Relaxed point defects in NiGe2 (Cmcm)

Each is one defect in a periodic cell, named by the atoms that it adds and removes. Nearby atoms may have rearranged, and its site needn't be the most stable one. Unless it was free, the lattice is the bulk crystal's, which may come from another functional.

As in place of one Ge atom (AsGe35Ni18), relaxed in r2SCAN:
54
Lattice="-6.0866 -7.0068 0 0 -14.0136 0 0 0 11.3354" pbc="T T T"
As -6.082 -18.815 0.947
Ni -4.051 -17.65 0.945
Ge -6.083 -13.273 0.947
Ge -2.071 -13.292 0.946
Ge -4.069 -11.769 0.946
Ni -2.03 -10.651 0.945
Ni -6.085 -10.614 0.947
Ge -4.006 -6.286 0.947
Ge -2.013 -4.76 0.946
Ni -6.082 -17.432 2.824
Ge -4.062 -16.235 2.848
Ge -6.085 -14.76 2.832
Ge -2.026 -14.75 2.849
Ni -4.057 -10.364 2.848
Ge -6.082 -9.205 2.839
Ge -2.018 -9.233 2.844
Ge -4.05 -7.743 2.85
Ni -2.024 -3.353 2.847
Ni -4.048 -17.651 4.741
Ge -6.084 -13.279 4.72
Ge -2.024 -13.265 4.728
Ge -4.06 -11.8 4.723
Ni -6.081 -10.632 4.731
Ni -2.028 -10.647 4.742
Ge -4.05 -6.258 4.729
Ge -2.017 -4.79 4.723
Ge -6.081 -18.806 4.753
Ni -6.08 -17.362 6.614
Ge -4.047 -16.212 6.613
Ge -6.083 -14.747 6.614
Ge -2.023 -14.745 6.613
Ni -4.055 -10.376 6.614
Ge -6.08 -9.208 6.615
Ge -2.029 -9.207 6.613
Ge -4.051 -7.738 6.614
Ni -2.019 -3.367 6.615
Ge -6.08 -18.806 8.475
Ni -4.048 -17.651 8.486
Ge -6.082 -13.278 8.509
Ge -2.024 -13.265 8.498
Ge -4.059 -11.8 8.506
Ni -6.08 -10.632 8.498
Ni -2.027 -10.646 8.487
Ge -4.05 -6.259 8.499
Ge -2.017 -4.791 8.505
Ni -6.081 -17.434 10.405
Ge -4.063 -16.235 10.38
Ge -6.084 -14.759 10.397
Ge -2.026 -14.749 10.377
Ni -4.056 -10.362 10.379
Ge -6.082 -9.205 10.391
Ge -2.016 -9.232 10.383
Ge -4.05 -7.743 10.379
Ni -2.024 -3.353 10.38
